Relaxed point defects in Mo3Te4K2 (Pm-3m)

Each is one defect in a periodic cell, named by the atoms that it adds and removes. Nearby atoms may have rearranged, and its site needn't be the most stable one. Unless it was free, the lattice is the bulk crystal's, which may come from another functional.

One Te vacancy (K16Mo24Te31), relaxed in r2SCAN:
71
Lattice="8.3349 -8.3349 -8.3349 8.3349 8.3349 -8.3349 8.3349 8.3349 8.3349" pbc="T T T"
Te 14.712 1.978 -10.368
Te 10.313 -2.034 -10.293
Te 10.38 1.88 -10.218
Mo 16.717 1.904 -8.452
Mo 14.862 0.048 -8.382
Mo 8.362 -6.539 -8.308
Mo 8.347 -1.939 -8.322
Mo 10.239 -0.117 -8.288
Mo 8.414 1.775 -8.256
K 12.446 4.198 -8.328
Mo 16.623 6.527 -8.287
Te 14.787 2.045 -6.455
Mo 8.362 8.362 -6.539
Te 10.318 -2.146 -6.352
Te 6.377 -2.034 -6.357
Mo 8.382 -0.117 -6.431
Te 14.636 6.377 -6.357
Mo 16.553 8.382 -6.431
Te 6.418 -6.338 -6.338
Te 10.378 1.825 -6.292
Te 6.452 1.88 -6.29
Te 10.332 6.418 -6.338
Te 18.55 6.452 -6.29
K 12.515 4.136 -4.155
K 8.342 4.198 -4.224
K 20.867 8.342 -4.224
K 8.302 -4.07 -4.07
K 12.547 0.005 -4.123
K 16.676 4.111 -4.137
K 12.6 8.302 -4.07
Te 10.318 10.318 -2.146
Te 14.682 1.947 -1.987
Te 6.301 1.978 -1.958
Te 6.387 6.387 -1.981
Te 10.313 6.377 -2.034
Te 6.354 -1.948 -1.948
Te 10.29 -1.884 -1.884
Te 1.997 1.997 -1.916
Te 10.215 2.045 -1.883
Te 14.722 6.354 -1.948
Mo 8.347 8.347 -1.939
Te 14.786 10.29 -1.884
Mo 8.288 0.048 -1.808
Mo 16.718 8.288 -1.808
Mo 10.239 8.382 -0.117
Mo 1.795 0.027 0.027
Mo 6.396 0.012 0.012
Mo 14.806 -0.01 -0.01
Mo 8.218 1.904 0.047
K 12.532 4.111 0.007
K 4.265 4.265 -0.033
Mo 8.383 6.527 -0.047
Mo 14.862 8.288 0.048
K 12.547 12.547 0.005
Mo 16.66 14.806 -0.01
Mo 10.11 0.079 0.079
Mo 8.414 8.414 1.775
Te 10.378 10.378 1.825
Te 10.38 6.452 1.88
Te 14.682 14.682 1.947
Te 6.189 1.983 1.983
Te 10.16 2.043 2.043
Te 6.451 6.451 1.955
K 12.515 12.515 4.136
K 8.34 4.212 4.212
K 12.471 4.18 4.18
K 12.446 8.342 4.198
K 4.277 4.277 4.277
Te 10.282 6.348 6.348
Te 6.36 6.36 6.36
Mo 8.325 8.325 6.471
